Relaxed structures from a DFT study of an O vacancy near the interface of amorphous Al2O3 on amorphous In3GaZn2O8

They can include metastable forms and reference structures, such as a clean host or a free molecule. Learned potentials proposed many of the starting structures, and made any amorphous part.

A periodic cell (Al104Ga20In60O315Zn40, charge +1, net moment 1 μB), relaxed in HSE06:
539
Lattice="11 11 0 -11 11 0 0 0 26.1985" pbc="T T T"
O -3.479 9.479 0.227
O 7.541 9.454 0.246
O 0.326 10.05 0.188
O 0.324 21.056 0.208
In -2.78 3.513 0.404
In -2.751 14.533 0.402
O -5.487 7.184 0.592
O 5.537 7.165 0.609
In 2.572 3.762 0.664
In 2.578 14.742 0.656
Zn -4.078 11.242 0.794
Zn 6.927 11.21 0.808
Zn 3.601 11.328 0.772
Zn -7.412 11.354 0.766
O -1.777 5.16 1.011
Ga -5.276 5.3 1.024
In -1.625 9.107 1.04
O -1.77 16.187 1.038
In 3.462 7.46 1.077
O 1.307 7.697 1.121
O 5.989 14.175 1.131
Ga -5.256 16.291 1.064
In 3.459 18.471 1.111
O 1.308 18.707 1.145
In -1.623 20.073 1.098
O -5.018 14.214 1.15
O 3.867 5.226 1.415
In 0.078 6.006 1.401
O 3.858 16.22 1.411
In 0.106 16.998 1.444
Zn 0.039 2.423 1.608
Zn 0.081 13.416 1.617
O -1.831 2.237 1.702
O -7.734 9.681 1.744
O 3.272 9.658 1.733
O -1.791 13.277 1.702
Zn 1.338 9.701 1.93
O 3.305 13.021 1.921
O -7.703 13.052 1.917
Zn -9.672 9.702 1.952
O 1.041 3.964 2.278
O 1.057 14.987 2.281
O -1.564 7.498 2.352
O 5.851 11.099 2.43
O -5.151 11.164 2.42
O -1.525 18.484 2.436
O -2.145 10.527 2.523
O 0.884 11.785 2.549
O 8.855 10.483 2.591
O -10.136 11.796 2.556
O -4.496 5.647 2.727
Zn -2.555 5.734 2.71
Zn -2.537 16.741 2.742
In 5.365 13.099 2.765
In -5.662 13.161 2.793
O -4.48 16.666 2.791
O 3.882 7.274 3.135
O -7.042 7.265 3.167
Zn 4.131 5.222 3.417
Zn 4.12 16.125 3.401
Zn -2.141 2.692 3.534
Ga -0.67 11.088 3.453
Ga 10.334 11.087 3.485
Ga 2.364 12.505 3.482
Ga -8.673 12.553 3.464
Zn -2.097 13.748 3.528
O 0.523 6.487 3.582
O 0.24 9.433 3.595
In 4.267 9.419 3.57
In -6.741 9.482 3.574
O 0.604 17.513 3.638
O 0.258 20.445 3.642
O -3.828 13.019 3.914
O -1.582 4.482 3.992
O 7.157 12.918 3.955
O -1.531 15.522 4.045
Ga -0.836 7.738 4.055
In -3.752 10.732 4.094
Ga -0.773 18.737 4.142
Zn 2.261 7.098 4.238
O 6.142 8.899 4.182
O -4.872 8.96 4.187
In 7.265 10.664 4.177
O 4.711 14.456 4.184
O -6.271 14.555 4.22
In 0.625 4.433 4.324
O 3.509 11.293 4.314
O -7.462 11.395 4.279
In 0.68 15.444 4.327
Zn 2.362 18.099 4.319
In -4.663 6.908 4.519
O -0.953 1.476 4.599
O -0.925 12.49 4.565
In 6.464 6.898 4.658
O 2.637 5.285 4.816
O 2.705 16.255 4.837
O 1.787 2.591 4.892
O -2.534 7.12 4.904
O 1.783 13.562 4.88
O -2.427 18.144 5.051
O 2.908 8.645 5.237
O -8.046 8.735 5.22
Zn 1.147 9.449 5.363
Zn 1.186 20.507 5.397
O -2.193 10.186 5.499
O -4.21 4.974 5.639
O 8.826 10.155 5.64
In 6.301 13.84 5.611
In -4.618 13.94 5.605
O -0.255 8.111 5.836
O -4.096 16.024 5.786
O -4.654 11.535 5.928
O -0.139 19.119 5.92
In -2.105 4.993 5.998
O 6.349 11.419 6.016
Zn -6.667 11.593 6.026
In 3.204 3.872 6.129
Zn 4.346 11.416 6.073
In -1.975 16.013 6.088
In 3.157 14.825 6.188
O 0.028 4.865 6.29
O -5.817 7 6.29
O 0.172 15.863 6.321
O 5.298 7.004 6.398
In -1.8 12.045 6.409
In 9.21 12.047 6.475
Zn 1.187 12.553 6.501
Zn 1.231 1.627 6.564
O 4.531 13.314 6.614
O -2.874 2.939 6.702
In -2.25 8.408 6.686
O -6.377 13.447 6.65
O -2.788 13.955 6.702
O 1.201 10.624 6.842
O -9.814 10.699 6.863
In -2.098 19.404 6.893
Zn 0.26 6.597 7.046
In 3.794 8.169 7.107
In -7.086 8.357 7.103
Zn 0.426 17.607 7.085
Zn -5.178 5.463 7.265
O -0.36 2.049 7.511
Zn -4.98 16.538 7.483
O -1.778 6.479 7.561
O 4.372 10.167 7.643
O -6.682 10.405 7.617
O -0.357 12.89 7.556
O 2.161 13.77 7.733
O -1.573 17.436 7.683
O 2.224 2.886 7.76
O 1.592 7.758 7.893
O -3.881 8.811 7.905
In -4.548 10.833 7.92
O 1.814 18.859 7.878
O 4.208 4.816 7.96
In 6.482 10.672 8.025
O 4.176 15.657 8.04
O 7.288 8.72 8.183
Ga 0.882 9.491 8.212
O -2.615 11.546 8.292
Ga 0.969 20.555 8.255
O 8.381 11.581 8.381
In 4.027 13.452 8.698
In -6.811 13.72 8.722
In -3.046 13.737 8.799
In 7.774 13.768 8.774
O -4.195 4.775 8.881
O -0.862 9.232 8.862
O 5.984 12.629 8.938
O -0.749 20.273 8.912
In 0.442 3.153 9.026
O -4.943 12.778 8.979
O -3.947 15.754 9.048
In 0.477 14.003 9.067
Zn -2.458 5.686 9.176
O 3.994 7.836 9.186
O -6.652 8.166 9.214
Zn -2.13 16.62 9.37
O -1.542 3.975 9.615
O -1.405 14.81 9.671
In 4.016 5.694 9.814
In -4.512 8.191 9.78
O -9.109 9.867 9.835
In 3.958 9.952 9.833
Zn 2.362 18.582 9.78
O 1.758 9.685 9.859
In -7.026 10.254 9.852
O 3.366 11.938 9.944
Zn 1.948 7.677 9.963
In -1.54 11.03 10.004
In 4.809 16.166 9.99
In 9.426 11.191 10.102
O -7.569 12.325 10.091
In 6.894 8.117 10.192
O -4.919 10.246 10.178
O -0.044 1.5 10.327
O 6.035 10.018 10.339
O 1.853 3.993 10.355
O -2.621 7.268 10.367
Ga -0.974 8.088 10.385
O -0.04 12.359 10.393
O 1.912 14.796 10.351
O -2.309 18.187 10.524
Ga -0.771 19.168 10.487
Zn -9.392 11.65 10.643
O -6.366 14.773 10.642
O 0.288 6.833 10.661
Zn 1.629 11.503 10.687
O 4.634 14.234 10.709
O 0.652 18.069 10.667
O -2.841 12.526 10.781
O 8.037 12.798 10.836
O 5.725 6.475 10.92
Zn -4.758 12.212 10.868
Zn 5.999 12.701 10.919
O -5.036 6.527 11.032
Zn -4.509 15.611 11.033
O 3.242 17.313 10.975
O 2.898 6.59 11.32
Ga -7.909 13.951 11.498
In -1.889 3.33 11.633
O -1.148 9.538 11.561
Ga 3.013 13.902 11.615
O -1.138 20.683 11.582
In -1.598 13.807 11.774
In 1.44 16.39 11.761
In 1.279 5.34 11.946
O -7.181 9.543 11.999
O 3.817 9.482 12.054
Zn -3.274 6.613 12.176
In -6.516 7.444 12.248
O 2.19 12.413 12.333
O -8.812 12.492 12.297
O -0.053 14.958 12.313
O -3.193 15.172 12.329
In 4.575 7.463 12.376
O -0.182 3.749 12.561
Zn 5.646 10.296 12.564
O -5.527 12.182 12.62
O -3.046 4.726 12.669
O 5.47 12.189 12.664
O -4.733 8.43 12.751
O 6.466 8.47 12.761
Zn -5.429 10.268 12.83
O 2.839 4.162 12.88
O 2.948 15.245 12.856
Ga -1.045 9.014 13.334
O -0.907 12.405 13.338
Ga -0.637 20.934 13.351
O -0.699 0.805 13.519
O -2.261 7.621 13.551
Ga 0.912 12.475 13.619
Ga 1.043 1.513 13.665
In 2.53 9.433 13.693
In -8.383 9.453 13.676
O 0.658 8.409 13.79
O 0.783 16.803 13.819
O 0.635 19.625 13.765
O 0.7 5.686 13.996
Al -0.013 15.268 14.013
O 3.436 18.512 13.985
O 3.498 7.528 14.062
O -5.324 14.887 14.097
Al -3.459 15.191 14.094
Ga 5.998 12.939 14.223
Ga -5.082 13.042 14.161
Al -3.465 4.218 14.318
Al -0.114 4.184 14.256
O 5.739 14.799 14.273
Zn 3.877 4.527 14.353
O 7.833 13.392 14.379
Zn 3.917 15.436 14.409
O -3.306 13.42 14.517
In -3.856 8.476 14.643
O -9.395 11.006 14.573
O 1.432 10.985 14.566
In 7.11 8.682 14.69
O -4.657 10.407 14.685
O 6.283 10.564 14.7
O 0.958 13.97 14.708
O -1.607 15.543 14.708
O 0.869 2.865 14.848
O 9.195 9.761 14.785
Al 0.711 18.177 14.824
O -1.559 9.959 14.866
Al 0.706 7.095 14.975
O -1.594 4.455 15.175
In -1.862 12.091 15.209
O -3.727 16.715 15.201
In 9.157 12.097 15.329
O -3.732 5.698 15.404
O -0.9 18.221 15.66
O -7.884 9.331 15.759
O 3.056 9.363 15.769
Al -2.04 16.855 15.816
O 4.076 5.747 15.923
O -0.803 7.262 15.919
Al -7.368 7.592 15.851
Al 3.648 7.618 15.893
O -5.773 12.56 15.876
O 4.044 16.764 15.926
Al -2.06 5.998 16.033
O -5.381 7.672 15.978
O 5.629 7.681 15.958
O 5.281 12.613 15.971
O 1.864 17.85 16.108
O 1.929 6.833 16.177
O 2.999 3.513 16.314
Al 5.813 5.837 16.334
Al -1.233 8.981 16.342
Al -9.105 10.495 16.292
Al 1.832 10.542 16.288
Al -4.867 11.059 16.287
O 3.006 14.54 16.283
Al -1.268 19.884 16.27
Al -5.246 5.866 16.445
Al 6.114 11.093 16.36
Al 1.21 13.67 16.464
Al 1.231 2.643 16.623
O -0.62 13.089 16.642
Al 2.39 5.177 16.714
O -2.919 8.46 16.652
O 8.047 8.476 16.654
Al 2.339 16.201 16.694
O -0.623 2.053 16.782
O -3.191 11.4 16.792
O 7.82 11.41 16.817
O -8.95 12.12 16.904
O 2.021 12.174 16.898
Al -6.454 13.849 16.939
O 0.263 20.685 16.859
O 0.626 4.339 17.046
O 0.292 9.741 16.95
Al 4.53 13.89 16.982
O -5.224 15.148 17.144
O 0.63 15.31 17.052
O 5.715 15.202 17.266
Al -1.236 3.623 17.394
O -5.514 9.848 17.402
O 5.482 9.834 17.412
O -2.127 16.079 17.378
Al 6.503 8.243 17.516
Al -4.469 8.284 17.515
Al -1.23 14.524 17.468
O -2.124 5.199 17.613
O 8.026 13.911 17.825
O -7.182 7.729 17.868
O 3.833 7.748 17.872
O -2.957 13.856 17.891
O -4.363 17.373 17.931
O -4.392 6.422 17.998
Al -3.732 15.436 18.086
Al -3.756 4.476 18.151
O -8.435 10.227 18.193
O 2.578 10.289 18.219
Al -6.929 9.385 18.336
Al 4.056 9.409 18.347
Al -3.1 12.199 18.363
Al 7.896 12.262 18.371
O -6.789 13.024 18.442
O 2.51 16.325 18.446
O 2.526 5.314 18.462
O 4.18 13.053 18.47
Al 0.796 20.621 18.638
Al 0.824 9.646 18.689
Al -8.47 12.125 18.718
Al 2.52 12.162 18.732
O 1.418 2.595 18.753
O 1.408 13.592 18.864
Al 2.683 6.971 18.965
Al 2.681 17.97 18.975
Al 1.073 4.398 19.093
O 6.439 11.629 19.149
Al 1.086 15.385 19.1
O 1.287 19.003 19.134
O -0.802 3.519 19.187
O 1.314 8.025 19.167
O -4.549 11.604 19.177
O -0.821 14.499 19.229
O 6.771 8.514 19.257
O -4.203 8.563 19.264
O -0.863 9.114 19.275
O -0.874 20.11 19.251
O -1.673 11.885 19.367
O 9.307 11.906 19.373
O -0.003 16.761 19.436
Al -0.132 1.866 19.506
O 0.018 5.787 19.452
O -10.227 11.222 19.517
O 0.778 11.224 19.588
Al -0.122 12.86 19.59
Al -3.816 6.836 19.724
Al -3.812 17.783 19.687
O -3.499 15.772 19.839
O -3.53 4.766 19.898
Al -1.592 5.073 19.947
Al -0.361 7.466 19.917
Al -0.363 18.451 19.905
O -2.103 6.84 20.049
Al -5.937 12.56 19.969
Al 5.05 12.568 19.98
Al -1.587 16.054 20.003
O -2.099 17.825 20.03
O -6.505 9.381 20.132
O 4.494 9.38 20.134
Al -4.655 10.016 20.302
Al 6.338 9.996 20.287
Al -1.54 10.365 20.278
Al 9.45 10.367 20.251
O -7.672 11.897 20.386
O 3.33 11.906 20.411
O 3.405 6.791 20.554
O 3.392 17.805 20.57
O 1.806 4.325 20.896
O -5.106 6.419 20.889
O 5.898 6.392 20.863
O 1.801 15.353 20.924
O 7.938 10.215 21.042
O -5.105 13.861 20.964
O 5.886 13.856 20.979
O -3.056 10.241 21.072
O 0.438 1.917 21.237
Al -6.208 7.797 21.308
Al 4.799 7.779 21.293
O 0.414 12.915 21.318
Al -4.912 15.652 21.343
Al 6.104 15.659 21.337
Al -10.075 11.204 21.447
O -5.466 11.399 21.387
O 5.546 11.384 21.373
O -8.956 9.841 21.529
Al -7.239 10.501 21.479
Al 3.767 10.503 21.48
Al 0.931 11.2 21.494
O -1.191 4.657 21.622
Al 2.907 5.51 21.647
O 0.122 7.451 21.626
O 2.055 9.838 21.556
O 0.134 18.438 21.613
O 10.383 10.421 21.719
O -1.181 15.649 21.66
Al 2.912 16.526 21.676
O -0.614 10.416 21.75
O 6.134 8.807 21.948
O -4.869 8.831 21.956
Al 1.332 3.113 22.086
Al 1.347 14.122 22.105
O 4.323 4.585 22.213
O 4.325 15.588 22.224
Al -4.519 12.705 22.313
Al 6.487 12.691 22.311
Al 1.669 8.168 22.393
Al 1.666 19.18 22.393
Al 0.069 5.773 22.517
Al 0.089 16.777 22.546
O -7.414 8.31 22.584
O 3.592 8.274 22.577
Al 7.518 9.594 22.64
Al -3.486 9.608 22.659
O -2.863 13.318 22.705
O 8.142 13.313 22.691
O -3.856 4.871 22.84
O 1.844 6.311 22.8
O -3.851 15.871 22.832
O 1.857 17.337 22.83
Al -2.207 4.134 22.982
O -8.28 13.436 23.011
O 2.729 13.422 23.016
Al -2.21 15.121 23.001
O 0.589 4.056 23.329
O -7.059 10.942 23.283
O 3.954 10.924 23.286
Al -0.594 9.998 23.442
O -10.02 11.431 23.409
O 0.993 11.416 23.443
O 0.623 15.075 23.351
Al -0.59 21.014 23.419
O -2.072 8.915 23.468
O 6.986 11.09 23.539
Al -6.897 14.412 23.525
Al 4.114 14.399 23.522
O -2.063 19.916 23.453
O -4.014 11.11 23.56
O -1.247 5.895 23.744
O -5.451 13.405 23.688
O 5.552 13.384 23.689
O -1.226 16.91 23.765
O 0.703 8.808 23.854
Al -8.395 11.873 23.87
Al 2.626 11.862 23.884
O 0.699 19.821 23.856
O 4.963 6.438 24.074
O -6.044 6.465 24.061
Al -4.505 5.778 24.235
Al -6.913 7.926 24.216
Al 4.103 7.907 24.205
Al -4.492 16.77 24.242
Al -5.632 10.827 24.339
Al 5.384 10.8 24.335
Al -2.478 12.527 24.268
Al 8.541 12.547 24.261
Al -1.813 7.387 24.403
Al -1.801 18.402 24.413
O -1.688 3.367 24.601
O -1.2 11.329 24.564
O 9.803 11.33 24.553
O -1.674 14.37 24.61
O -3.505 7.133 24.83
O -5.67 9.122 24.802
O 5.345 9.097 24.805
O -3.494 18.126 24.83
Al 0.049 3.82 24.966
Al 0.062 14.83 24.978
O 2.775 8.042 25.333
O -7.021 14.397 25.305
O 3.984 14.376 25.303
Al 0.497 0.586 25.361
Al 0.511 11.59 25.354
O 2.768 19.056 25.354
O -8.686 11.603 25.542
O -4.446 4.638 25.585
Al 0.973 8.395 25.611
O 2.329 11.602 25.556
O 7.435 12.786 25.636
Al -5.338 13.602 25.595
Al 5.658 13.559 25.589
O -4.428 15.621 25.584
Al 0.968 19.408 25.624
O -3.566 12.807 25.653
O 0.414 2.302 25.849
O -0.788 7.772 25.771
Al -4.512 8.229 25.806
Al 6.503 8.213 25.818
O 5.169 11.745 25.823
O -5.842 11.779 25.824
O -0.789 18.786 25.794
O 0.438 13.308 25.851
O 0.994 4.915 25.973
O 1.001 15.921 25.991
